Relaxed structures from a DFT study of these cases:
- a parallel bilayer of H-MoTe2 in AbA BcB stacking; at -2% biaxial strain, sites lettered from the bottom, anions in capitals
- a parallel bilayer of H-MoTe2 midway between AbA BcB and AbA CaC stacking; at -2% biaxial strain, sites lettered from the bottom, anions in capitals
- a parallel bilayer of H-MoTe2 in AbA AbA stacking; at -2% biaxial strain, sites lettered from the bottom, anions in capitals
- a parallel bilayer of H-MoTe2 sliding from AbA BcB to AbA CaC stacking; at -2% biaxial strain, sites lettered from the bottom, anions in capitals
- a parallel bilayer of H-MoTe2 with its upper layer shifted 1/6 of the cell's long diagonal from AbA AbA stacking; at -2% biaxial strain, sites lettered from the bottom, anions in capitals
- a parallel bilayer of H-MoTe2 with its upper layer shifted 5/12 of the cell's long diagonal from AbA AbA stacking; at -2% biaxial strain, sites lettered from the bottom, anions in capitals

They can include metastable forms, forms that only their symmetry keeps from distorting, and reference structures, such as a clean host or a free molecule. Many lattices were held, and may come from another functional.

A free-standing sheet (1 Mo and 2 Te atoms), relaxed in r2SCAN+rVV10:
3
Lattice="3.0012 -1.7327 0 3.0012 1.7327 0 0 0 18" pbc="T T F"
Te 0 0 7.176
Mo 2.001 0 9
Te 0 0 10.824

A free-standing sheet (2 Mo and 4 Te atoms), relaxed in r2SCAN+rVV10:
6
Lattice="3.0012 -1.7327 0 3.0012 1.7327 0 0 0 25" pbc="T T F"
Te 0 0 6.714
Mo 2.001 0 8.539
Te 0 0 10.365
Te 0 0 14.635
Mo 2.001 0 16.461
Te 0 0 18.286

A free-standing sheet (2 Mo and 4 Te atoms), relaxed in r2SCAN+rVV10 with the layers' lateral shift held:
6
Lattice="3.0012 -1.7327 0 3.0012 1.7327 0 0 0 25" pbc="T T F"
Te 0.004 0 6.851
Mo 2.001 0 8.676
Te 5.999 0 10.502
Te 1.004 0 14.498
Mo 3.001 0 16.324
Te 0.997 0 18.149

A free-standing sheet (2 Mo and 4 Te atoms), relaxed in r2SCAN+rVV10:
6
Lattice="3.0012 -1.7327 0 3.0012 1.7327 0 0 0 25" pbc="T T F"
Te 0 0 7.04
Mo 2.001 0 8.864
Te 0 0 10.691
Te 2.001 0 14.31
Mo 4.002 0 16.135
Te 2.001 0 17.96

A free-standing sheet (2 Mo and 4 Te atoms), relaxed in r2SCAN+rVV10 with the layers' lateral shift held:
6
Lattice="3.0012 -1.7327 0 3.0012 1.7327 0 0 0 25" pbc="T T F"
Te 6.001 0 7.007
Mo 2.001 0 8.831
Te 0.002 0 10.657
Te 2.5 0 14.343
Mo 4.502 0 16.169
Te 2.502 0 17.993

A free-standing sheet (2 Mo and 4 Te atoms), relaxed in r2SCAN+rVV10 with the layers' lateral shift held:
6
Lattice="3.0012 -1.7327 0 3.0012 1.7327 0 0 0 25" pbc="T T F"
Te 0 0 6.979
Mo 2.001 0 8.803
Te 0 0 10.629
Te 3.001 0 14.371
Mo 5.002 0 16.197
Te 3.001 0 18.021

A free-standing sheet (1 Mo and 2 Te atoms), relaxed in r2SCAN+rVV10:
3
Lattice="2.9802 -1.7327 0 2.9802 1.7327 0 0 0 18" pbc="T T F"
Te 5.959 0 7.171
Mo 1.989 0 9
Te 5.959 0 10.829

A free-standing sheet (1 Mo and 2 Te atoms), relaxed in r2SCAN+rVV10:
3
Lattice="3.0222 -1.7327 0 3.0222 1.7327 0 0 0 18" pbc="T T F"
Te 0.001 0 7.18
Mo 2.013 0 9
Te 0.001 0 10.82

A free-standing sheet (1 Mo and 2 Te atoms), relaxed in rev-vdW-DF2:
3
Lattice="2.9899 -1.7262 0 2.9899 1.7262 0 0 0 18" pbc="T T F"
Te 0 0 7.157
Mo 1.993 0 9
Te 0 0 10.843

A free-standing sheet (2 Mo and 4 Te atoms), relaxed in rev-vdW-DF2:
6
Lattice="2.9899 -1.7262 0 2.9899 1.7262 0 0 0 25" pbc="T T F"
Te 0 0 6.726
Mo 1.993 0 8.569
Te 0 0 10.415
Te 0 0 14.585
Mo 1.993 0 16.431
Te 0 0 18.274

A free-standing sheet (2 Mo and 4 Te atoms), relaxed in rev-vdW-DF2 with the layers' lateral shift held:
6
Lattice="2.9899 -1.7262 0 2.9899 1.7262 0 0 0 25" pbc="T T F"
Te 0.004 0 6.857
Mo 1.993 0 8.7
Te 5.976 0 10.546
Te 1 0 14.454
Mo 2.99 0 16.3
Te 0.993 0 18.143

A free-standing sheet (2 Mo and 4 Te atoms), relaxed in rev-vdW-DF2:
6
Lattice="2.9899 -1.7262 0 2.9899 1.7262 0 0 0 25" pbc="T T F"
Te 0 0 7.067
Mo 1.993 0 8.909
Te 0 0 10.756
Te 1.993 0 14.245
Mo 3.986 0 16.09
Te 1.993 0 17.933

A free-standing sheet (2 Mo and 4 Te atoms), relaxed in rev-vdW-DF2 with the layers' lateral shift held:
6
Lattice="2.9899 -1.7262 0 2.9899 1.7262 0 0 0 25" pbc="T T F"
Te 5.977 0 7.028
Mo 1.993 0 8.87
Te 0.002 0 10.717
Te 2.49 0 14.284
Mo 4.485 0 16.129
Te 2.493 0 17.972

A free-standing sheet (2 Mo and 4 Te atoms), relaxed in rev-vdW-DF2 with the layers' lateral shift held:
6
Lattice="2.9899 -1.7262 0 2.9899 1.7262 0 0 0 25" pbc="T T F"
Te -0.001 0 6.996
Mo 1.993 0 8.839
Te 0 0 10.685
Te 2.99 0 14.315
Mo 4.983 0 16.161
Te 2.989 0 18.004

A free-standing sheet (1 Mo and 2 Te atoms), relaxed in rev-vdW-DF2:
3
Lattice="2.9689 -1.7262 0 2.9689 1.7262 0 0 0 18" pbc="T T F"
Te 5.937 0 7.152
Mo 1.982 0 9
Te 5.937 0 10.848

A free-standing sheet (1 Mo and 2 Te atoms), relaxed in rev-vdW-DF2:
3
Lattice="3.0108 -1.7262 0 3.0108 1.7262 0 0 0 18" pbc="T T F"
Te 0.001 0 7.162
Mo 2.005 0 9
Te 0.001 0 10.838

A free-standing sheet (1 Mo and 2 Te atoms), relaxed in optB86b-vdW:
3
Lattice="2.9861 -1.724 0 2.9861 1.724 0 0 0 18" pbc="T T F"
Te 0 0 7.156
Mo 1.991 0 9
Te 0 0 10.844

A free-standing sheet (2 Mo and 4 Te atoms), relaxed in optB86b-vdW:
6
Lattice="2.9861 -1.724 0 2.9861 1.724 0 0 0 25" pbc="T T F"
Te 0 0 6.724
Mo 1.991 0 8.567
Te 0 0 10.414
Te 0 0 14.586
Mo 1.991 0 16.433
Te 0 0 18.276

A free-standing sheet (2 Mo and 4 Te atoms), relaxed in optB86b-vdW with the layers' lateral shift held:
6
Lattice="2.9861 -1.724 0 2.9861 1.724 0 0 0 25" pbc="T T F"
Te 0.004 0 6.854
Mo 1.991 0 8.697
Te 5.968 0 10.544
Te 0.999 0 14.456
Mo 2.986 0 16.303
Te 0.992 0 18.146

A free-standing sheet (2 Mo and 4 Te atoms), relaxed in optB86b-vdW:
6
Lattice="2.9861 -1.724 0 2.9861 1.724 0 0 0 25" pbc="T T F"
Te 0 0 7.062
Mo 1.991 0 8.904
Te 0 0 10.753
Te 1.991 0 14.248
Mo 3.981 0 16.094
Te 1.991 0 17.938

A free-standing sheet (2 Mo and 4 Te atoms), relaxed in optB86b-vdW with the layers' lateral shift held:
6
Lattice="2.9861 -1.724 0 2.9861 1.724 0 0 0 25" pbc="T T F"
Te 5.97 0 7.023
Mo 1.991 0 8.865
Te 0.002 0 10.713
Te 2.487 0 14.288
Mo 4.479 0 16.134
Te 2.49 0 17.978

A free-standing sheet (2 Mo and 4 Te atoms), relaxed in optB86b-vdW with the layers' lateral shift held:
6
Lattice="2.9861 -1.724 0 2.9861 1.724 0 0 0 25" pbc="T T F"
Te -0.001 0 6.989
Mo 1.991 0 8.833
Te 0 0 10.68
Te 2.986 0 14.32
Mo 4.977 0 16.167
Te 2.986 0 18.011

A free-standing sheet (1 Mo and 2 Te atoms), relaxed in optB86b-vdW:
3
Lattice="2.9652 -1.724 0 2.9652 1.724 0 0 0 18" pbc="T T F"
Te 5.929 0 7.151
Mo 1.979 0 9
Te 5.929 0 10.849

A free-standing sheet (1 Mo and 2 Te atoms), relaxed in optB86b-vdW:
3
Lattice="3.007 -1.724 0 3.007 1.724 0 0 0 18" pbc="T T F"
Te 0.001 0 7.161
Mo 2.002 0 9
Te 0.001 0 10.839

A free-standing sheet (1 Mo and 2 Te atoms), relaxed in LDA:
3
Lattice="2.9405 -1.6977 0 2.9405 1.6977 0 0 0 18" pbc="T T F"
Te 0 0 7.171
Mo 1.96 0 9
Te 0 0 10.829

A free-standing sheet (2 Mo and 4 Te atoms), relaxed in LDA:
6
Lattice="2.9405 -1.6977 0 2.9405 1.6977 0 0 0 25" pbc="T T F"
Te 0 0 6.737
Mo 1.96 0 8.565
Te 0 0 10.396
Te 0 0 14.604
Mo 1.96 0 16.435
Te 0 0 18.263

A free-standing sheet (2 Mo and 4 Te atoms), relaxed in LDA with the layers' lateral shift held:
6
Lattice="2.9405 -1.6977 0 2.9405 1.6977 0 0 0 25" pbc="T T F"
Te 0.003 0 6.894
Mo 1.96 0 8.722
Te 5.878 0 10.553
Te 0.983 0 14.447
Mo 2.94 0 16.278
Te 0.977 0 18.106

A free-standing sheet (2 Mo and 4 Te atoms), relaxed in LDA:
6
Lattice="2.9405 -1.6977 0 2.9405 1.6977 0 0 0 25" pbc="T T F"
Te 0 0 7.145
Mo 1.96 0 8.972
Te 0 0 10.805
Te 1.96 0 14.196
Mo 3.921 0 16.027
Te 1.96 0 17.856

A free-standing sheet (2 Mo and 4 Te atoms), relaxed in LDA with the layers' lateral shift held:
6
Lattice="2.9405 -1.6977 0 2.9405 1.6977 0 0 0 25" pbc="T T F"
Te 5.879 0 7.096
Mo 1.96 0 8.923
Te 0.003 0 10.756
Te 2.449 0 14.245
Mo 4.411 0 16.076
Te 2.452 0 17.905

A free-standing sheet (2 Mo and 4 Te atoms), relaxed in LDA with the layers' lateral shift held:
6
Lattice="2.9405 -1.6977 0 2.9405 1.6977 0 0 0 25" pbc="T T F"
Te -0.001 0 7.057
Mo 1.96 0 8.885
Te 0.001 0 10.716
Te 2.941 0 14.284
Mo 4.901 0 16.115
Te 2.94 0 17.943

A free-standing sheet (1 Mo and 2 Te atoms), relaxed in LDA:
3
Lattice="2.9199 -1.6977 0 2.9199 1.6977 0 0 0 18" pbc="T T F"
Te 5.839 0 7.166
Mo 1.949 0 9
Te 5.839 0 10.834

A free-standing sheet (1 Mo and 2 Te atoms), relaxed in LDA:
3
Lattice="2.9611 -1.6977 0 2.9611 1.6977 0 0 0 18" pbc="T T F"
Te 0.001 0 7.176
Mo 1.972 0 9
Te 0.001 0 10.824

A free-standing sheet (2 Mo and 4 Te atoms), relaxed in r2SCAN+rVV10 with the layers' lateral shift held:
6
Lattice="3.0012 -1.7327 0 3.0012 1.7327 0 0 0 25" pbc="T T F"
Te 3.001 1.729 6.925
Mo 2.001 0 8.749
Te 3.001 -1.728 10.575
Te 3.001 0.429 14.425
Mo 5.002 0.434 16.251
Te 3.001 0.437 18.075
